Relaxed point defects in Cu2GeTeS2 (Imm2)

Each is one defect in a periodic cell, named by the atoms that it adds and removes. Nearby atoms may have rearranged, and its site needn't be the most stable one. Unless it was free, the lattice is the bulk crystal's, which may come from another functional.

V in place of one Cu atom (Cu15Ge8S16Te8V, charge +4, atomic moments summing to 3.5 μB), relaxed in r2SCAN:
48
Lattice="7.868 0 -5.5487 -7.868 0 -5.5487 0 11.4679 0" pbc="T T T"
Cu 0.014 7.905 -11.086
Ge -0.015 11.399 -10.661
Te 0.003 5.755 -9.568
S -0.001 1.908 -9.468
S -0.008 9.502 -9.472
Cu -1.982 2.13 -8.295
Cu 1.978 2.127 -8.303
Cu -1.991 9.31 -8.333
Cu 1.972 9.301 -8.33
Ge -2.005 5.706 -7.824
Ge 2.001 5.709 -7.813
S -5.841 3.779 -6.783
S 5.845 3.769 -6.762
Te -5.903 11.466 -6.82
Te -1.983 11.459 -6.831
Te 1.956 11.453 -6.826
Te 5.877 11.457 -6.825
S 1.955 3.744 -6.715
S -1.967 3.751 -6.716
S -5.881 7.739 -6.716
S -1.939 7.683 -6.749
S 1.975 7.689 -6.733
S 5.91 7.729 -6.708
Cu -3.894 7.91 -5.562
Cu -3.913 3.61 -5.503
Cu -0.01 3.608 -5.521
Cu 3.891 3.599 -5.512
Cu 0.019 7.903 -5.545
Cu 3.939 7.896 -5.53
Ge -3.938 0.003 -5.073
Ge -0.016 0.001 -5.089
Ge 3.911 0.021 -5.073
Te -0.002 5.754 -4.051
S 0.007 1.952 -3.959
Te 3.925 5.742 -4.043
Te -3.93 5.757 -4.037
S -3.93 9.513 -3.96
S -0.006 9.514 -3.964
S 3.921 9.525 -3.959
S -3.928 1.957 -3.947
S 3.934 1.963 -3.942
Cu -1.96 2.097 -2.791
Cu 1.963 2.094 -2.786
Cu -1.968 9.315 -2.776
Cu 1.958 9.333 -2.787
Ge -1.957 5.803 -2.313
Ge 1.957 5.815 -2.319
V 0.012 3.538 -0.033

V in place of one Cu atom (Cu15Ge8S16Te8V, charge +2, atomic moments summing to 1.7 μB), relaxed in r2SCAN:
48
Lattice="7.868 0 -5.5487 -7.868 0 -5.5487 0 11.4679 0" pbc="T T T"
Ge -0.005 11.368 -10.65
Te -0.006 5.749 -9.585
S 0 1.892 -9.453
S -0.003 9.472 -9.481
Cu -1.976 2.103 -8.274
Cu 1.974 2.107 -8.289
Cu -1.976 9.321 -8.321
Cu 1.973 9.319 -8.325
Ge -2.013 5.72 -7.821
Ge 1.999 5.722 -7.823
Te -5.891 0.003 -6.81
S -5.842 3.783 -6.776
S 5.853 3.784 -6.756
Te -1.972 11.441 -6.815
Te 1.963 11.444 -6.815
Te 5.885 11.466 -6.816
S -1.967 3.76 -6.725
S 1.959 3.761 -6.732
S -1.951 7.682 -6.74
S 1.956 7.687 -6.74
S 5.898 7.742 -6.728
S -5.895 7.751 -6.728
Cu -3.927 7.889 -5.576
Cu 3.926 7.88 -5.575
Cu -3.904 3.609 -5.505
Cu -0.002 3.617 -5.528
Cu 3.89 3.611 -5.507
Cu 0 7.866 -5.543
Ge -3.926 0.002 -5.053
Ge -0.002 11.466 -5.068
Ge 3.924 11.465 -5.057
Te -0.005 5.745 -4.057
Te 3.915 5.758 -4.052
S 0.002 1.964 -3.964
Te -3.932 5.762 -4.049
S -3.934 9.508 -3.963
S 0.001 9.511 -3.961
S 3.936 9.504 -3.964
S -3.933 1.964 -3.94
S 3.946 1.961 -3.945
Cu -1.957 2.111 -2.763
Cu 1.967 2.104 -2.78
Cu -1.967 9.361 -2.789
Cu 1.969 9.376 -2.79
Ge -1.96 5.821 -2.318
Ge 1.951 5.83 -2.316
V 0.013 3.517 -0.026
Cu 0 7.88 -0.022

V in place of one Cu atom (Cu15Ge8S16Te8V, atomic moments summing to 1.7 μB), loosely relaxed in r2SCAN:
48
Lattice="7.868 0 -5.5487 -7.868 0 -5.5487 0 11.4679 0" pbc="T T T"
V -0.043 3.46 -11.056
Ge 0.031 11.318 -10.399
Te -0.015 5.701 -9.627
S 0.001 9.226 -9.437
S 0.031 2.037 -9.279
Cu -2.02 2.155 -8.26
Cu -1.971 9.308 -8.305
Cu 1.977 9.309 -8.314
Cu 2.061 2.147 -8.229
Ge -1.979 5.728 -7.821
Ge 1.96 5.723 -7.828
Te -5.958 0 -6.83
Te 5.991 0.027 -6.8
S -5.896 3.8 -6.776
S 5.853 3.839 -6.814
S -5.906 7.733 -6.793
S 5.893 7.736 -6.78
Te 2 11.441 -6.82
Te -1.987 11.451 -6.836
S -1.993 3.79 -6.686
S 1.986 3.795 -6.677
S -1.988 7.677 -6.704
S 1.968 7.675 -6.718
Cu -3.986 7.895 -5.562
Cu 3.943 7.88 -5.58
Cu -3.955 3.619 -5.512
Cu -0.004 3.622 -5.529
Cu 3.949 3.636 -5.51
Cu -0.007 7.862 -5.548
Ge -3.981 0.007 -5.111
Ge 0.002 0.005 -5.112
Ge 3.996 0 -5.102
Te -3.999 5.772 -4.073
Te -0.007 5.754 -4.06
Te 3.967 5.768 -4.054
S -3.921 1.961 -3.965
S 0.008 1.956 -3.98
S 3.943 1.965 -3.971
S -3.937 9.529 -3.973
S -0.004 9.526 -3.984
S 3.957 9.512 -3.984
Cu -1.953 2.117 -2.773
Cu 1.972 2.103 -2.781
Cu -1.968 9.408 -2.788
Cu 1.976 9.382 -2.834
Ge -2.002 5.815 -2.378
Ge 1.974 5.781 -2.348
Cu -0.006 7.801 -0.11

V in place of one Cu atom (Cu15Ge8S16Te8V, charge -2), relaxed in r2SCAN:
48
Lattice="7.868 0 -5.5487 -7.868 0 -5.5487 0 11.4679 0" pbc="T T T"
Te -0.027 5.737 -10.29
Ge 0.004 11.236 -10.138
S -0.033 9.023 -9.469
S -0.001 2.39 -9.434
Cu 1.901 9.254 -8.259
Cu 1.963 2.242 -8.222
Cu -1.967 2.252 -8.224
Cu -1.952 9.262 -8.227
Ge -1.448 5.778 -7.67
Ge 1.413 5.777 -7.71
S -5.813 7.763 -6.855
S 5.8 7.757 -6.858
Te -1.971 0.014 -6.848
Te 1.952 0.003 -6.843
S -5.869 3.716 -6.829
S 5.837 3.723 -6.84
Te -6.036 11.439 -6.718
Te 6.028 11.454 -6.709
S -2.015 3.804 -6.576
S 1.986 3.815 -6.599
S -2.023 7.714 -6.556
S 1.994 7.711 -6.583
Cu -3.994 3.645 -5.451
Cu -0.006 3.601 -5.471
Cu 3.954 3.674 -5.462
Cu 3.986 7.8 -5.459
Cu -0.004 7.92 -5.497
Cu -4.013 7.802 -5.439
Ge -0.005 0.013 -5.111
Ge 3.979 -0.001 -5.098
Ge -3.996 11.462 -5.106
Te -0.003 5.758 -4.005
S 3.977 9.529 -3.956
S -3.968 1.934 -3.935
S -0.002 1.921 -3.941
S 3.969 1.953 -3.944
Te -4.221 5.729 -3.931
Te 4.189 5.739 -3.914
S -4.004 9.536 -3.947
S -0.016 9.576 -3.937
Cu -1.986 2.024 -2.79
Cu 1.987 2.017 -2.79
Cu 1.995 9.439 -2.847
Cu -2.021 9.458 -2.82
Ge -2.107 5.784 -2.423
Ge 2.083 5.777 -2.402
Cu -0.007 7.979 -0.403
V -0.017 3.565 -0.153

V in place of one Cu atom (Cu15Ge8S16Te8V, charge -4, atomic moments summing to 1.7 μB), relaxed in r2SCAN:
48
Lattice="7.868 0 -5.5487 -7.868 0 -5.5487 0 11.4679 0" pbc="T T T"
Te -0.082 5.7 -10.406
Ge 0.017 11.218 -10.003
S 0.001 2.364 -9.476
S -0.016 8.938 -9.477
Cu -1.957 2.288 -8.311
Cu 1.947 2.268 -8.279
Cu 1.888 9.238 -8.236
Cu -1.907 9.263 -8.211
Ge -1.38 5.767 -7.676
Ge 1.385 5.771 -7.725
Te -1.958 0.039 -6.893
Te 1.95 0.025 -6.877
S -5.71 3.727 -6.887
S 5.722 3.689 -6.894
S -5.787 7.767 -6.895
S 5.788 7.784 -6.909
Te -6.059 11.463 -6.701
Te 6.062 11.46 -6.689
S -1.974 3.769 -6.57
S 1.989 3.798 -6.585
S -2.014 7.73 -6.53
S 2.009 7.711 -6.546
Cu 0.015 3.579 -5.451
Cu 4.007 7.82 -5.466
Cu 0 7.921 -5.453
Cu -3.922 3.66 -5.418
Cu 3.934 3.665 -5.418
Cu -4.018 7.803 -5.45
Ge -0.008 0.008 -5.127
Ge -3.999 11.452 -5.144
Ge 3.985 11.457 -5.136
S -3.97 1.902 -3.957
S 3.967 1.914 -3.957
Te -4.235 5.739 -3.954
Te 0.004 5.731 -3.963
Te 4.273 5.756 -3.958
S -4.019 9.547 -3.957
S 4.01 9.548 -3.952
S -0.003 1.902 -3.921
S -0.002 9.588 -3.923
Cu -2.004 1.97 -2.796
Cu 1.992 2.003 -2.795
Cu -2.043 9.493 -2.839
Cu 2.032 9.473 -2.837
Ge -2.14 5.753 -2.422
Ge 2.169 5.767 -2.448
Cu 0 7.957 -0.458
V 0.014 3.502 -0.337

V in place of one Cu atom (Cu15Ge8S16Te8V, charge -3, atomic moments summing to 1 μB), loosely relaxed in r2SCAN:
48
Lattice="7.868 0 -5.5487 -7.868 0 -5.5487 0 11.4679 0" pbc="T T T"
Te -0.068 5.685 -10.342
Ge -0.146 11.177 -10.116
S 0.054 8.948 -9.453
S 0.1 2.309 -9.436
Cu -1.878 2.253 -8.287
Cu 2.034 2.213 -8.24
Cu -1.882 9.249 -8.248
Cu 1.96 9.254 -8.229
Ge -1.381 5.763 -7.684
Ge 1.401 5.77 -7.693
Te -1.968 0.012 -6.878
S -5.814 3.71 -6.875
S 5.761 3.688 -6.932
S -5.808 7.737 -6.885
S 5.804 7.771 -6.888
Te 1.974 11.462 -6.859
Te 5.975 11.464 -6.791
Te -6.107 11.448 -6.702
S -1.986 3.781 -6.613
S 2.007 3.784 -6.595
S -2.013 7.707 -6.573
S 2.02 7.711 -6.55
Cu 0.004 3.577 -5.492
Cu -3.964 3.666 -5.504
Cu -4.011 7.777 -5.471
Cu -0.004 7.905 -5.49
Cu 3.968 3.648 -5.435
Cu 4.015 7.794 -5.444
Ge -4.021 11.444 -5.154
Ge 3.993 11.447 -5.115
Ge -0.003 11.456 -5.137
S -3.954 1.926 -4.012
S 0.026 1.897 -3.966
Te -4.237 5.725 -3.952
Te -0.005 5.735 -4.009
S -3.998 9.52 -3.989
S 4.006 1.912 -3.943
Te 4.228 5.728 -3.93
S 4.001 9.528 -3.942
S 0.001 9.563 -3.941
Cu -1.98 2.008 -2.886
Cu -2.03 9.446 -2.865
Cu 2.014 1.992 -2.806
Cu 2 9.462 -2.812
Ge 2.112 5.747 -2.439
Ge -2.106 5.778 -2.427
Cu 0.006 7.94 -0.415
V -0.045 3.482 -0.23

V in place of one Cu atom (Cu15Ge8S16Te8V, charge -1, atomic moments summing to 2.4 μB), loosely relaxed in r2SCAN:
48
Lattice="7.868 0 -5.5487 -7.868 0 -5.5487 0 11.4679 0" pbc="T T T"
Ge 0.182 11.333 -10.237
Te -0.017 5.762 -9.637
S -0.038 9.138 -9.442
S -0.123 2.224 -9.278
Cu 1.946 2.178 -8.302
Cu -1.983 9.291 -8.296
Cu 1.946 9.301 -8.312
Cu -2.123 2.168 -8.205
Ge -1.964 5.721 -7.779
Ge 1.941 5.73 -7.822
Te -5.936 0.001 -6.871
S -5.839 3.754 -6.861
Te -1.997 11.442 -6.852
Te 1.982 11.464 -6.858
S 5.904 3.804 -6.781
S -5.892 7.737 -6.811
S 5.887 7.723 -6.817
Te 6.111 0.001 -6.727
S 1.993 3.794 -6.686
S -2.013 7.681 -6.665
S 1.964 7.676 -6.702
S -2.028 3.786 -6.62
Cu 3.952 7.885 -5.594
V -7.793 3.576 -5.501
Cu -3.998 3.609 -5.453
Cu 0 3.61 -5.534
Cu 3.967 3.642 -5.531
Cu -0.016 7.848 -5.534
Cu -4.005 7.903 -5.54
Ge 4.027 11.466 -5.16
Ge -3.994 0 -5.128
Ge -0.002 11.463 -5.134
Te 0.014 5.736 -4.054
Te -4.008 5.767 -4.052
Te 4.019 5.778 -4.073
S -0.019 1.934 -3.988
S 3.937 1.955 -4.023
S -3.95 9.541 -3.953
S -0.006 9.524 -3.991
S 3.956 9.522 -4.011
S -3.944 1.929 -3.934
Cu 1.981 9.38 -2.858
Cu 1.964 2.066 -2.847
Cu -1.97 9.43 -2.777
Cu -1.969 2.073 -2.719
Ge -1.983 5.767 -2.369
Ge 2.022 5.771 -2.365
Cu -0.005 7.805 -0.174

V in place of one Cu atom (Cu15Ge8S16Te8V, charge +1, atomic moments summing to 2.5 μB), loosely relaxed in r2SCAN:
48
Lattice="7.868 0 -5.5487 -7.868 0 -5.5487 0 11.4679 0" pbc="T T T"
Ge 0.004 11.355 -10.61
Te -0.012 5.704 -9.609
S -0.001 9.432 -9.493
S 0.025 1.77 -9.328
Cu -2.005 2.104 -8.272
Cu 2.045 2.108 -8.26
Cu -1.968 9.326 -8.32
Cu 1.968 9.324 -8.324
Ge -1.988 5.723 -7.83
Ge 1.972 5.724 -7.83
Te -5.901 0.02 -6.803
Te 5.9 0.026 -6.797
S -5.863 3.834 -6.782
S 5.845 3.851 -6.794
S -5.903 7.743 -6.751
Te -1.985 11.438 -6.8
Te 1.983 11.438 -6.798
S -1.971 3.765 -6.727
S 1.965 3.768 -6.723
S -1.953 7.687 -6.739
S 1.954 7.689 -6.74
S 5.9 7.747 -6.748
Cu -3.937 7.895 -5.584
Cu 3.928 7.89 -5.583
V 7.852 3.398 -5.539
Cu -3.925 3.623 -5.522
Cu -0.004 3.611 -5.538
Cu 3.917 3.627 -5.517
Cu -0.002 7.863 -5.532
Ge -3.933 0.002 -5.052
Ge 0 0.006 -5.072
Ge 3.929 11.467 -5.048
Te -0.009 5.744 -4.077
Te -3.968 5.773 -4.078
Te 3.944 5.768 -4.069
S -3.908 1.972 -3.955
S 0.005 1.967 -3.961
S 3.933 1.97 -3.953
S -3.939 9.507 -3.961
S -0.001 9.52 -3.96
S 3.941 9.503 -3.959
Cu -1.951 2.137 -2.757
Cu 1.965 2.136 -2.767
Cu -1.968 9.39 -2.784
Cu 1.967 9.386 -2.787
Ge -1.988 5.831 -2.351
Ge 1.964 5.816 -2.338
Cu -0.003 7.846 -0.038
